Relaxed structures from a DFT study of the Σ21 (4-21)[11-2] symmetric tilt grain boundary in rock-salt MgO

They can include metastable forms and reference structures, such as a clean host or a free molecule. Learned potentials proposed many of the starting structures, and made any amorphous part.

One form of the boundary (71 Mg and 71 O atoms), relaxed in r2SCAN:
142
Lattice="5.1485 0 0 0 7.8645 0 -0.8615 1.6813 34.6902" pbc="T T T"
O 0.429 2.529 0.227
Mg 3.003 6.461 0.229
Mg 3.861 3.651 0.688
O 1.287 7.583 0.688
Mg 4.719 0.842 1.147
O 2.145 4.774 1.149
O 3.003 1.968 1.603
Mg 0.429 5.9 1.606
Mg 1.287 3.089 2.061
O 3.862 7.022 2.062
Mg 2.146 0.278 2.524
O 4.719 4.211 2.525
O 0.429 1.406 2.974
Mg 3.004 5.341 2.981
Mg 3.861 2.524 3.441
O 1.289 6.459 3.444
O 2.144 3.646 3.908
Mg 4.717 7.579 3.905
O 3.001 0.852 4.35
Mg 0.424 4.788 4.352
Mg 1.294 1.957 4.792
O 3.866 5.9 4.806
O 4.72 3.074 5.282
Mg 2.149 7.012 5.3
O 0.431 0.31 5.711
Mg 2.998 4.259 5.722
Mg 3.872 1.348 6.199
O 1.285 5.298 6.2
O 2.193 2.537 6.729
Mg 4.745 6.475 6.747
Mg 0.423 3.684 7.013
O 3.009 7.632 7.058
Mg 1.245 0.823 7.523
O 3.824 4.802 7.543
O -0.167 2.148 8.164
Mg 2.388 6.129 8.197
Mg 3.259 3.103 8.307
O 0.601 7.02 8.341
O 3.175 3.086 10.148
Mg 0.684 7.034 10.182
Mg -0.185 2.196 10.292
O 2.407 6.079 10.325
O 1.248 0.869 10.946
Mg 3.818 4.754 10.967
O 0.434 3.698 11.431
Mg 2.996 7.615 11.476
Mg 2.171 2.542 11.742
O 4.766 6.468 11.761
O 3.858 1.364 12.29
Mg 1.297 5.279 12.292
O 3.005 4.24 12.779
Mg 0.423 8.19 12.768
Mg 4.722 3.078 13.19
O 2.144 7.005 13.208
O 1.291 1.966 13.684
Mg 3.867 5.887 13.698
Mg 2.997 0.855 14.139
O 0.425 4.783 14.14
Mg 2.141 3.645 14.585
O 4.717 7.577 14.583
O 3.862 2.525 15.047
Mg 1.286 6.455 15.05
Mg 0.428 1.407 15.509
O 3.002 5.336 15.516
Mg 4.719 4.209 15.967
O 2.144 8.142 15.967
O 1.286 3.088 16.428
Mg 3.859 7.019 16.43
Mg 3.002 1.966 16.886
O 0.427 5.899 16.888
O -0.431 0.841 17.345
Mg 2.144 4.773 17.345
O 3.861 3.647 17.803
Mg 1.286 7.58 17.804
Mg 0.428 2.526 18.26
O 3.001 6.458 18.262
O 2.143 1.404 18.723
Mg -0.432 5.337 18.723
O 1.285 4.21 19.174
Mg 3.859 8.139 19.181
Mg 3.001 3.091 19.64
O 0.425 7.021 19.643
O -0.43 1.969 20.107
Mg 2.146 5.901 20.105
O 3.862 4.763 20.55
Mg 1.29 8.691 20.551
Mg 0.42 3.659 20.992
O 2.997 7.579 21.007
O 2.143 2.541 21.482
Mg -0.435 6.468 21.5
Mg 3.865 1.356 21.922
O 1.282 5.306 21.911
Mg 2.99 4.267 22.398
O 0.429 8.182 22.4
O -0.479 3.078 22.93
Mg 2.116 7.004 22.948
Mg 1.291 1.931 23.214
O 3.853 5.848 23.259
Mg 0.469 4.792 23.724
O 3.039 8.677 23.744
O 1.88 3.467 24.365
Mg 4.472 7.35 24.399
Mg 3.603 2.511 24.508
O 1.112 6.46 24.542
O 3.686 2.526 26.349
Mg 1.028 6.443 26.383
Mg 1.899 3.417 26.493
O 4.454 7.398 26.526
O 0.463 4.744 27.147
Mg 3.042 8.723 27.167
O 1.279 1.914 27.632
Mg 3.865 5.862 27.677
Mg -0.458 3.071 27.943
O 2.094 7.009 27.961
O 3.002 4.248 28.49
Mg 0.415 8.198 28.492
Mg 1.289 5.287 28.968
O 3.856 9.236 28.98
Mg 2.138 2.534 29.391
O -0.432 6.471 29.408
O 0.421 3.645 29.884
Mg 2.993 7.589 29.898
Mg 3.864 4.757 30.338
O 1.286 8.694 30.34
Mg -0.43 1.967 30.785
O 2.143 5.9 30.782
O 2.998 3.087 31.246
Mg 0.426 7.021 31.25
Mg 1.283 4.205 31.709
O 3.858 8.14 31.716
O -0.432 5.335 32.165
Mg 2.141 9.268 32.166
O 0.425 2.523 32.628
Mg 3 6.456 32.629
Mg 3.858 3.646 33.085
O 1.284 7.578 33.087
O 2.142 4.772 33.541
Mg -0.432 8.703 33.544
O 3 1.963 34.002
Mg 0.426 5.895 34.002
Mg 1.284 3.085 34.461
O 3.858 7.017 34.463

One form of the boundary (66 Mg and 66 O atoms), relaxed in r2SCAN:
132
Lattice="5.1485 0 0 0 7.8645 0 0.0008 -1.122 32.2257" pbc="T T T"
O 3.004 2.528 0.228
Mg 0.428 6.461 0.226
Mg 1.286 3.651 0.69
O 3.861 7.584 0.691
Mg 2.146 0.845 1.145
O 4.719 4.777 1.141
O 0.431 1.963 1.606
Mg 3.005 5.896 1.604
Mg 3.862 3.086 2.063
O 1.287 7.02 2.068
Mg 4.717 0.284 2.534
O 2.142 4.216 2.524
O 3.004 1.411 2.98
Mg 0.426 5.341 2.971
Mg 1.291 2.515 3.447
O 3.864 6.449 3.451
O 4.718 3.662 3.867
Mg 2.141 7.6 3.884
Mg 3.014 4.767 4.344
O 0.436 0.839 4.363
Mg 3.869 1.948 4.86
O 1.284 5.879 4.851
O 2.162 3.143 5.289
Mg 4.711 7.084 5.311
Mg 0.416 4.154 5.644
O 2.982 0.242 5.674
Mg 1.367 1.439 6.311
O 3.943 5.35 6.287
Mg 2.164 6.537 6.542
O 4.774 2.611 6.556
Mg 2.993 3.627 7.161
O 0.385 7.598 7.213
Mg 4.259 1.267 7.899
O 2.415 1.904 7.928
O 1.688 5.129 7.887
Mg 5.003 5.812 7.919
Mg 1.685 1.267 9.59
O 4.989 1.905 9.561
O 4.262 5.13 9.602
Mg 2.429 5.813 9.57
O 2.96 -0.266 10.276
Mg 0.419 3.628 10.327
O 2.2 2.612 10.933
Mg 4.739 6.538 10.947
Mg 3.942 1.44 11.178
O 1.369 5.351 11.203
O 0.408 0.242 11.815
Mg 2.991 4.156 11.846
O 4.736 3.144 12.2
Mg 2.138 7.085 12.178
Mg 1.295 1.949 12.629
O 3.859 5.88 12.639
O 3.011 0.84 13.125
Mg 0.44 4.768 13.144
Mg 4.716 -0.264 13.605
O 2.144 3.663 13.621
Mg 3.866 2.516 14.042
O 1.29 6.451 14.039
O 0.431 1.411 14.509
Mg 3 5.343 14.519
Mg 2.144 0.284 14.954
O 4.717 4.217 14.964
Mg 1.289 3.088 15.427
O 3.862 7.021 15.424
O 3.006 1.962 15.878
Mg 0.431 5.895 15.883
Mg 4.719 0.847 16.343
O 2.143 4.78 16.348
O 1.287 -0.278 16.801
Mg 3.861 3.655 16.799
O 0.432 2.526 17.262
Mg 3.005 6.458 17.272
Mg 2.149 1.4 17.707
O 4.719 5.331 17.717
O 3.859 0.292 18.187
Mg 1.283 4.226 18.184
O 3.005 3.079 18.604
Mg 0.434 7.006 18.621
Mg 4.709 1.974 19.081
O 2.138 5.903 19.101
O 1.29 0.862 19.587
Mg 3.854 4.794 19.597
Mg 3.012 -0.342 20.048
O 0.413 3.598 20.026
Mg 2.158 2.587 20.38
O 4.741 6.5 20.411
O 3.78 1.392 21.023
Mg 1.207 5.303 21.048
Mg 0.411 0.205 21.279
O 2.949 4.13 21.292
Mg 4.73 3.115 21.898
O 2.19 7.008 21.949
O 0.887 1.613 22.623
Mg 3.464 5.475 22.636
Mg 2.721 0.93 22.656
O 0.16 4.838 22.664
Mg 0.146 0.931 24.306
O 3.462 1.613 24.338
O 2.735 4.838 24.298
Mg 0.89 5.476 24.326
O 4.765 -0.855 25.013
Mg 2.156 3.115 25.064
Mg 2.985 0.206 25.684
O 0.376 4.131 25.67
O 1.206 1.393 25.939
Mg 3.782 5.304 25.915
Mg 4.733 2.588 26.582
O 2.167 6.501 26.552
Mg 0.438 -0.341 26.915
O 2.988 3.599 26.937
O 3.865 0.863 27.375
Mg 1.281 4.795 27.366
Mg 2.136 1.975 27.881
O 4.713 5.903 27.862
Mg 3.008 -0.857 28.341
O 0.431 3.081 28.358
O 1.285 0.294 28.775
Mg 3.858 4.227 28.779
O 2.145 5.331 29.246
Mg 4.724 1.401 29.255
O 3.007 2.526 29.702
Mg 0.432 6.458 29.692
O 3.862 -0.277 30.158
Mg 1.287 3.656 30.163
Mg 2.145 0.846 30.621
O 4.718 4.78 30.62
O 0.431 1.965 31.085
Mg 3.004 5.898 31.081
O 1.289 -0.841 31.534
Mg 3.863 3.092 31.536
Mg 4.721 0.281 31.999
O 2.145 4.215 31.997

One form of the boundary (67 Mg and 67 O atoms), relaxed in r2SCAN:
134
Lattice="5.1485 0 0 0 7.8645 0 1.2041 -3.775 33.0008" pbc="T T T"
Mg 0 0 0
O 2.574 3.932 0
O 3.431 1.125 0.455
Mg 0.858 5.056 0.46
Mg 1.714 2.248 0.917
O 4.291 6.178 0.92
O 5.148 3.368 1.377
Mg 2.576 7.307 1.373
O 0.858 0.565 1.832
Mg 3.436 4.489 1.832
Mg 4.288 1.681 2.3
O 1.718 5.615 2.294
O 2.57 2.809 2.754
Mg 5.148 6.747 2.752
O 3.435 0.009 3.202
Mg 0.854 3.929 3.222
Mg 1.713 1.127 3.664
O 4.3 5.042 3.67
O 5.135 2.252 4.143
Mg 2.582 6.177 4.091
Mg 3.433 3.365 4.581
O 0.873 7.32 4.575
Mg 4.31 0.54 5.101
O 1.721 4.469 5.063
O 2.548 1.711 5.515
Mg 5.154 5.686 5.516
O 3.426 6.699 5.859
Mg 0.825 2.769 5.989
Mg 1.872 -0.032 6.373
O 4.362 3.984 6.538
Mg 2.625 5.116 6.788
O 5.035 1.223 6.89
O 0.929 6.235 7.294
Mg 3.307 2.197 7.351
O 2.033 3.618 7.998
Mg 0.297 4.581 8.122
Mg 0.34 -0.015 8.32
O 2.272 0.658 8.27
Mg 3.022 0.621 9.974
O 5.478 4.615 9.985
Mg 2.106 3.689 10.081
O 4.777 -0.245 10.151
O 3.57 2.345 10.749
Mg 1.006 6.23 10.848
Mg 5.329 1.256 11.332
O 2.75 5.18 11.275
O 1.961 0.082 11.611
Mg 4.476 4.029 11.562
O 1.028 2.857 12.134
Mg 3.606 -1.102 12.162
Mg 2.746 1.808 12.588
O 5.32 5.733 12.63
Mg 1.891 4.553 13.032
O 4.469 0.627 13.05
Mg 1.04 -0.488 13.549
O 3.61 3.448 13.519
O 2.744 -1.599 13.989
Mg 5.317 2.342 13.981
O 1.89 1.199 14.425
Mg 4.461 5.127 14.43
Mg 3.606 0.079 14.897
O 1.032 4.009 14.889
Mg 2.748 2.889 15.349
O 5.321 -1.041 15.362
O 4.464 1.763 15.813
Mg 1.89 5.693 15.812
Mg 1.032 0.64 16.275
O 3.607 4.57 16.27
O 2.746 -0.48 16.731
Mg 5.321 3.449 16.726
Mg 4.463 -1.603 17.189
O 1.889 2.327 17.188
O 1.032 5.131 17.639
Mg 3.605 1.2 17.652
O 5.32 0.08 18.112
Mg 2.747 4.011 18.104
Mg 1.892 -1.038 18.571
O 4.463 2.891 18.576
Mg 1.036 1.747 19.02
O 3.608 5.688 19.011
O 2.743 0.642 19.482
Mg 5.312 4.578 19.452
Mg 4.461 -0.464 19.969
O 1.883 3.462 19.951
O 1.033 -1.643 20.371
Mg 3.606 2.281 20.413
Mg 2.746 5.192 20.839
O 5.325 1.232 20.866
Mg 1.876 0.06 21.439
O 4.392 4.007 21.39
O 3.603 -1.09 21.726
Mg 1.024 2.833 21.669
Mg 5.347 -2.14 22.153
O 2.783 1.744 22.251
O 1.576 4.334 22.85
Mg 4.247 0.401 22.919
O 0.875 -0.525 23.016
Mg 3.331 3.468 23.026
O 4.081 3.431 24.731
Mg 6.013 4.104 24.68
Mg 6.055 -0.492 24.879
O 4.319 0.472 25.003
Mg 3.046 1.893 25.649
O 5.424 -2.145 25.706
O 1.318 2.867 26.111
Mg 3.728 -1.027 26.213
O 1.99 0.106 26.462
Mg 4.481 4.122 26.628
Mg 5.528 1.32 27.012
O 2.927 -2.61 27.141
Mg 1.199 -1.596 27.485
O 3.805 2.378 27.486
O 4.631 -0.38 27.938
Mg 2.043 3.55 27.9
O 5.48 -3.231 28.426
Mg 2.92 0.724 28.42
Mg 3.77 -2.088 28.91
O 1.218 1.837 28.858
O 2.053 -0.952 29.33
Mg 4.64 2.962 29.337
Mg 5.498 0.16 29.779
O 2.918 4.08 29.799
Mg 1.205 -2.658 30.248
O 3.783 1.28 30.246
O 4.635 -1.525 30.707
Mg 2.065 2.408 30.701
Mg 2.917 -0.4 31.169
O 5.495 3.524 31.169
Mg 3.777 -3.217 31.628
O 1.205 0.722 31.624
O 2.061 -2.089 32.081
Mg 4.639 1.842 32.084
Mg 5.494 -0.967 32.541
O 2.921 2.964 32.545
